Relaxed surfaces of Ag2CuAsO4 (P1)

Miller indices refer to the conventional cell with roughly a = 5.1 Å, b = 5.1 Å, c = 5.4 Å, alpha = 63.6°, beta = 65.1°, gamma = 85.8°. A slab's termination, or an adsorbate's site, needn't be the most stable one. Unless it was free, the lattice is the bulk crystal's, which may come from another functional.

A (112) slab (16 Ag, 8 As, 8 Cu and 32 O atoms), relaxed in r2SCAN+rVV10 with the first 24 atoms held:
64
Lattice="6.0269 0 0 -0.0947 13.5513 0 0 0 24.7213" pbc="T T F"
Cu 1.474 2.464 10.472
Cu 1.427 9.24 10.472
Ag 4.737 4.639 10.582
Ag 1.41 6.618 10.631
Ag 4.69 11.415 10.582
Ag 1.362 13.393 10.631
As 4.332 1.279 10.675
As 4.285 8.054 10.675
O 4.368 1.057 12.361
O 4.321 7.833 12.361
O 1.057 3.238 12.496
O 1.01 10.014 12.496
O 3.171 5.012 12.601
O 3.123 11.788 12.601
O 0.69 6.003 12.912
O 0.643 12.779 12.912
Cu 4.832 5.809 13.052
Cu 4.785 12.585 13.052
Ag 2.116 1.208 13.162
Ag 4.815 3.187 13.211
Ag 2.069 7.984 13.162
Ag 4.768 9.962 13.211
As 1.663 4.623 13.256
As 1.616 11.399 13.256
O 3.059 1.185 7.195
O 0.4 3.371 7.257
O 0.125 10.155 7.284
Ag 4.464 2.648 7.425
O 2.427 5.187 7.432
O 2.425 11.751 7.571
Ag 0.305 8.078 7.654
O 5.89 6.004 7.83
O 5.87 12.825 7.757
Cu 4.048 13.435 7.809
Cu 4.101 5.565 7.99
Ag 4.014 10.297 7.971
Ag 1.179 1.237 8.071
As 0.97 4.711 8.088
As 0.847 11.479 8.075
O 0.976 4.457 9.779
O 0.828 11.218 9.777
O 3.654 6.686 9.891
O 3.666 13.434 9.884
O 5.851 1.655 10.037
O 5.832 8.357 10.068
O 3.364 2.653 10.349
O 3.33 9.431 10.264
O 3.78 6.777 14.819
O 1.638 11.191 14.939
O 1.706 4.428 14.95
O 5.942 2.057 15.12
O 5.731 8.87 15.092
O 4.135 13.399 15.11
Cu 1.692 2.305 15.503
Ag 4.161 4.578 15.543
Cu 1.512 8.975 15.591
Ag 4.099 11.228 15.632
Ag 1.711 13.368 15.595
As 4.501 7.922 15.85
O 3.489 2.415 15.861
Ag 0.617 5.922 16.035
As 4.779 1.184 16.145
O 3.299 9.104 16.208
O 5.227 7.103 17.129

A (011) slab (12 Ag, 6 As, 6 Cu and 24 O atoms), relaxed in r2SCAN+rVV10 with the first 18 atoms held:
48
Lattice="6.0269 0 0 0.6893 8.4485 0 0 0 26.8164" pbc="T T F"
Ag 1.932 3.856 11.339
Ag 5.29 8.08 11.339
O 5.979 1.353 12.351
O 3.31 5.577 12.351
Cu 1.837 1.421 12.58
Cu 5.195 5.645 12.58
O 3.498 2.327 12.71
O 0.829 6.551 12.71
As 5.006 2.235 13.466
As 2.337 6.459 13.466
O 5.612 3.796 13.71
O 2.943 8.02 13.71
Ag 1.854 3.4 14.308
Ag 5.212 7.624 14.308
O 4.97 1.381 14.935
O 2.301 5.606 14.935
Ag 1.195 0.772 15.478
Ag 4.553 4.996 15.478
Ag 3.15 6.951 7.732
O 3.452 0.423 8.13
O 4.494 5.035 8.223
O 0.991 4.406 8.338
Cu 5.279 0.463 8.535
O 0.909 1.246 8.533
Cu 2.763 4.614 8.561
As 5.856 5.265 9.207
As 2.419 1.193 9.27
O 6.222 6.916 9.402
O 3.043 2.733 9.583
Ag 5.323 2.363 10.226
Ag 2.381 6.591 10.351
O 2.404 0.307 10.734
O 5.699 4.57 10.762
O 2.476 2.509 16.5
O 5.947 6.717 16.487
Cu 4.364 2.547 16.662
Cu 1.814 6.773 16.741
O 6.023 3.429 16.859
O 3.488 7.68 16.923
As 1.502 3.427 17.628
As 4.972 7.416 17.729
O 2.109 4.968 17.836
O 4.936 0.515 18.087
Ag 1.163 0.366 18.317
Ag 4.341 4.465 18.425
Ag 3.523 1.756 19.148
O 1.47 2.553 19.095
O 4.874 6.494 19.103

A (110) slab (8 Ag, 4 As, 4 Cu and 16 O atoms), relaxed in r2SCAN+rVV10 with the first 13 atoms held:
32
Lattice="5.2137 0 0 -0.1191 6.7748 0 0 0 25.8426" pbc="T T F"
Ag 3.859 4.85 11.333
Ag 1.283 3.444 11.637
Cu 1.084 6.063 11.58
As 3.95 1.494 11.771
O 0.413 1.301 11.974
O 3.135 0.099 12.273
O 3.45 2.872 12.676
O 0.416 5.265 13.166
Ag 0.886 1.476 14.316
Ag 3.524 0.07 14.62
Cu 3.325 2.689 14.563
As 0.858 4.895 14.754
O 2.535 4.702 14.958
O 2.008 6.398 7.278
Ag 1.834 1.658 8.17
O 1.136 3.827 8.293
As 1.985 5.3 8.553
Ag 4.596 0.325 8.669
O 3.577 4.916 9.016
Cu 4.939 3.102 9.312
O 1.214 6.253 9.756
O 3.646 1.967 10.133
O 0.054 3.494 15.232
O 0.26 6.198 15.725
O 2.845 1.813 16.136
Cu 1.303 6.739 17.208
Ag 3.641 5.194 17.358
O 0.07 1.617 17.634
Ag 1.024 3.768 17.624
As 3.618 1.796 17.69
O 2.868 0.4 18.353
O 3.172 3.249 18.429

A (001) slab (12 Ag, 6 As, 6 Cu and 24 O atoms), relaxed in r2SCAN+rVV10 with the first 20 atoms held:
48
Lattice="6.7758 0 0 -0.0496 7.3908 0 0 0 27.1138" pbc="T T F"
Cu 4.272 1.352 11.408
Cu 0.86 5.047 11.408
Ag 0.119 1.215 11.497
Ag 3.482 4.91 11.497
O 4.091 2.799 12.625
O 0.083 3.339 12.57
O 0.679 6.494 12.625
O 3.446 7.035 12.57
As 5.478 3.249 13.544
As 2.065 6.945 13.544
Ag 2.121 3.622 13.776
Ag 5.484 7.317 13.776
O 1.736 1.092 14.129
O 5.1 4.787 14.129
O 5.7 2.097 14.774
O 2.287 5.793 14.774
Cu 0.951 1.97 15.616
Cu 4.314 5.666 15.616
Ag 3.573 1.834 15.706
Ag 0.161 5.529 15.706
Ag 3.809 0.782 7.833
Cu 0.29 0.762 8.212
O 0.738 2.514 8.176
O 3.458 2.865 8.247
O 3.925 6.066 8.333
O 6.677 6.378 8.337
As 2.07 2.832 9.211
As 5.3 6.13 9.315
Ag 5.502 2.688 9.428
Ag 2.016 6.78 9.673
O 1.787 4.34 9.908
O 5.547 4.804 10.332
O 5.181 0.079 10.357
O 2.23 1.659 10.454
O 3.435 3.972 16.72
O 0.775 3.384 16.863
O 4.107 7.089 16.86
O 0.002 0.175 16.993
Ag 2.135 0.311 17.641
Ag 5.458 3.64 17.704
As 2.097 4.087 17.757
As 5.435 7.029 17.962
O 1.685 5.561 18.322
O 5.497 5.619 18.805
Cu 3.772 1.938 19.01
O 5.258 0.915 19.138
O 2.299 2.996 19.111
Ag 0.394 1.94 19.24

A (100) slab (12 Ag, 6 As, 6 Cu and 24 O atoms), relaxed in r2SCAN+rVV10 with the first 18 atoms held:
48
Lattice="5.2137 0 0 0.7325 9.0071 0 0 0 27.8629" pbc="T T F"
Ag 4.71 1.827 11.688
Ag 2.47 6.33 11.688
Cu 1.936 2.571 12.675
Cu 4.909 7.075 12.675
O 1.268 0.923 13.336
O 4.241 5.427 13.336
O 3.868 2.72 13.732
O 1.627 7.223 13.732
O 1.146 3.818 14.305
As 4.683 4.098 14.28
O 4.119 8.322 14.305
As 2.442 8.601 14.28
Ag 4.256 1.143 15.471
Ag 2.016 5.647 15.471
O 1.209 0.026 15.871
O 4.182 4.53 15.871
Ag 1.618 2.398 16.175
Ag 4.591 6.902 16.175
Ag 5.421 4.822 8.263
O 2.61 4.556 8.351
O 4.129 0.29 8.702
Cu 0.327 1.448 9.001
O 2.058 2.011 9.032
Cu 2.315 6.237 9.039
O 4.397 6.616 9.296
As 2.763 3.408 9.619
O 1.718 7.81 9.735
As 5.219 8.023 9.726
O 4.451 3.213 9.766
Ag 1.991 0.53 11.024
O 2.18 3.874 11.179
Ag 5.233 4.984 11.162
O 4.843 8.462 11.352
Cu 4.017 3.158 17.179
Cu 1.848 7.63 17.207
O 3.394 1.435 17.645
O 1.163 5.948 17.82
O 0.733 3.225 18.093
O 3.727 7.899 18.366
O 1.07 8.931 18.638
As 3.918 0.263 18.776
As 1.476 4.589 18.805
O 3.139 4.315 18.893
Ag 1.474 1.574 19.731
Ag 4.337 6.252 19.65
O 3.575 0.917 20.318
O 0.694 4.748 20.31
Ag 4.442 2.977 20.41

A (110) slab (12 Ag, 6 As, 6 Cu and 24 O atoms), relaxed in r2SCAN+rVV10 with the first 16 atoms held:
48
Lattice="5.2137 0 0 -0.1191 6.7748 0 0 0 31.8089" pbc="T T F"
O 0.416 5.265 13.166
Ag 0.886 1.476 14.316
Ag 3.524 0.07 14.62
Cu 3.325 2.689 14.563
As 0.858 4.895 14.754
O 2.535 4.702 14.958
O 0.043 3.5 15.256
O 0.357 6.273 15.659
O 2.657 1.892 16.149
Ag 3.007 4.877 17.299
Cu 0.233 6.09 17.546
Ag 0.432 3.471 17.603
As 3.099 1.521 17.737
O 4.775 1.328 17.941
O 2.284 0.126 18.239
O 2.598 2.899 18.643
O 2.367 6.173 7.41
O 0.113 4.561 8.093
Ag 4.31 0.066 8.557
As 1.588 5.275 8.564
Ag 1.511 1.866 9.141
Cu 4.545 3.297 9.202
O 2.527 4.061 9.322
O 1.143 6.457 9.775
O 3.787 1.81 10.096
Ag 3.843 4.93 11.261
Ag 1.192 3.516 11.469
Cu 1.018 6.097 11.603
As 3.973 1.527 11.782
O 0.434 1.386 12.06
O 3.153 0.114 12.2
O 3.358 2.887 12.62
O 4.873 5.627 19.3
Ag 0.259 1.214 20.338
Cu 2.643 2.631 20.524
Ag 2.727 6.751 20.616
As 0.182 4.766 20.683
O 1.859 4.631 20.789
O 4.644 3.281 20.868
O 4.775 5.818 21.925
O 2.257 1.741 22.11
Cu 0.754 6.501 23.2
Ag 3.078 4.954 23.379
O 4.728 1.49 23.522
As 3.061 1.643 23.642
Ag 0.479 3.599 23.584
O 2.333 0.227 24.277
O 2.61 3.053 24.46

A (001) slab (20 Ag, 10 As, 10 Cu and 40 O atoms), relaxed in r2SCAN+rVV10 with the first 30 atoms held:
80
Lattice="6.7758 0 0 -0.0496 7.3908 0 0 0 35.5302" pbc="T T F"
Ag 2.121 3.622 13.776
Ag 5.484 7.317 13.776
O 1.736 1.092 14.129
O 5.1 4.787 14.129
O 5.7 2.097 14.774
O 2.287 5.793 14.774
Cu 0.951 1.97 15.616
Cu 4.314 5.666 15.616
Ag 3.573 1.834 15.706
Ag 0.161 5.529 15.706
O 0.174 0.263 16.778
O 0.77 3.418 16.833
O 3.537 3.958 16.778
O 4.134 7.113 16.833
As 5.57 0.173 17.752
As 2.157 3.868 17.752
Ag 2.212 0.545 17.984
Ag 5.575 4.24 17.984
O 5.191 1.711 18.337
O 1.779 5.406 18.337
O 2.379 2.716 18.982
O 5.742 6.411 18.982
Cu 4.406 2.589 19.825
Cu 0.993 6.285 19.825
Ag 0.252 2.453 19.914
Ag 3.615 6.148 19.914
O 0.862 0.341 21.041
O 3.629 0.881 20.986
O 4.225 4.037 21.041
O 0.216 4.577 20.986
Ag 3.957 0.876 7.882
O 0.854 2.598 8.19
O 3.577 2.972 8.186
Cu 0.392 0.847 8.273
O 4.034 6.18 8.393
O 0.008 6.462 8.392
As 2.213 2.935 9.183
Ag 5.582 2.676 9.447
As 5.415 6.168 9.369
Ag 2.112 6.829 9.735
O 1.956 4.417 9.944
O 5.65 4.775 10.294
O 2.421 1.739 10.4
O 5.297 7.384 10.559
Ag 0.364 1.28 11.372
Cu 4.374 1.331 11.432
Cu 0.869 5.038 11.394
Ag 3.635 4.974 11.611
O 4.124 2.817 12.595
O 0.116 3.335 12.582
O 3.391 7.065 12.558
O 0.634 6.475 12.652
As 5.496 3.248 13.537
As 2.026 6.936 13.546
As 2.247 0.792 21.956
As 5.611 4.49 21.955
Ag 5.66 1.194 22.197
Ag 2.267 4.843 22.163
O 5.218 6.041 22.499
O 1.906 2.324 22.589
O 5.852 3.37 23.218
O 2.389 7.019 23.182
Cu 4.415 6.884 23.978
Cu 1.157 3.217 24.051
Ag 0.256 6.775 24.064
Ag 3.83 2.986 24.292
O 3.541 5.2 25.116
O 4.247 0.83 25.31
O 0.893 4.642 25.258
O 0.079 1.346 25.41
Ag 2.212 1.494 26.042
Ag 5.559 4.8 26.086
As 2.218 5.309 26.175
As 5.588 0.786 26.401
O 1.836 6.766 26.802
O 5.633 6.763 27.23
Cu 3.881 3.108 27.4
O 2.408 4.17 27.49
O 5.357 2.07 27.569
Ag 0.49 3.127 27.622

A (011) slab (20 Ag, 10 As, 10 Cu and 40 O atoms), relaxed in r2SCAN+rVV10 with the first 32 atoms held:
80
Lattice="6.0269 0 0 0.6893 8.4485 0 0 0 35.094" pbc="T T F"
As 5.006 2.235 13.466
As 2.337 6.459 13.466
O 5.612 3.796 13.71
O 2.943 8.02 13.71
Ag 1.854 3.4 14.308
Ag 5.212 7.624 14.308
O 4.97 1.381 14.935
O 2.301 5.606 14.935
Ag 1.195 0.772 15.478
Ag 4.553 4.996 15.478
O 2.574 2.493 16.49
O 5.932 6.717 16.49
Cu 4.458 2.561 16.719
Cu 1.789 6.785 16.719
O 6.12 3.468 16.848
O 3.451 7.692 16.848
As 1.6 3.376 17.605
As 4.958 7.6 17.605
O 4.875 0.712 17.849
O 2.206 4.936 17.849
Ag 1.117 0.316 18.447
Ag 4.475 4.54 18.447
O 1.564 2.522 19.074
O 4.922 6.746 19.074
Ag 3.816 1.913 19.616
Ag 1.148 6.137 19.616
O 5.195 3.633 20.629
O 2.526 7.858 20.629
Cu 1.053 3.701 20.858
Cu 4.411 7.926 20.858
O 5.383 0.384 20.987
O 2.714 4.608 20.987
Ag 3.222 6.961 7.766
O 3.409 0.487 8.109
O 4.494 5.006 8.175
O 0.994 4.406 8.322
Cu 5.232 0.527 8.521
Cu 2.763 4.618 8.546
O 0.863 1.297 8.56
As 5.848 5.271 9.163
As 2.379 1.224 9.278
O 6.198 6.927 9.326
O 3 2.758 9.621
Ag 5.271 2.386 10.27
Ag 2.342 6.586 10.348
O 2.387 0.302 10.72
O 5.668 4.606 10.73
Ag 5.308 8.101 11.247
Ag 1.837 3.852 11.372
O 3.307 5.58 12.347
O 5.984 1.327 12.373
Cu 5.19 5.686 12.54
Cu 1.845 1.421 12.567
O 3.501 2.332 12.707
O 0.846 6.554 12.665
As 0.865 0.289 21.742
As 4.219 4.516 21.743
O 1.488 1.845 21.976
O 4.834 6.073 21.982
Ag 3.747 1.449 22.641
Ag 1.074 5.682 22.581
O 4.154 3.679 23.225
O 1.531 7.881 23.208
Ag 0.397 3.013 23.694
Ag 3.798 7.314 23.726
O 4.486 0.542 24.795
O 1.651 4.782 24.762
Cu 3.539 4.849 24.926
Cu 0.354 0.6 25.019
O 5.199 5.725 25.144
O 2.029 1.506 25.189
As 0.687 5.706 25.896
As 3.498 1.246 26.025
O 1.306 7.241 26.106
O 4.148 2.792 26.385
Ag 0.378 2.654 26.557
Ag 3.527 6.752 26.7
O 3.376 0.326 27.398
Ag 2.722 4.043 27.412
O 0.664 4.83 27.361
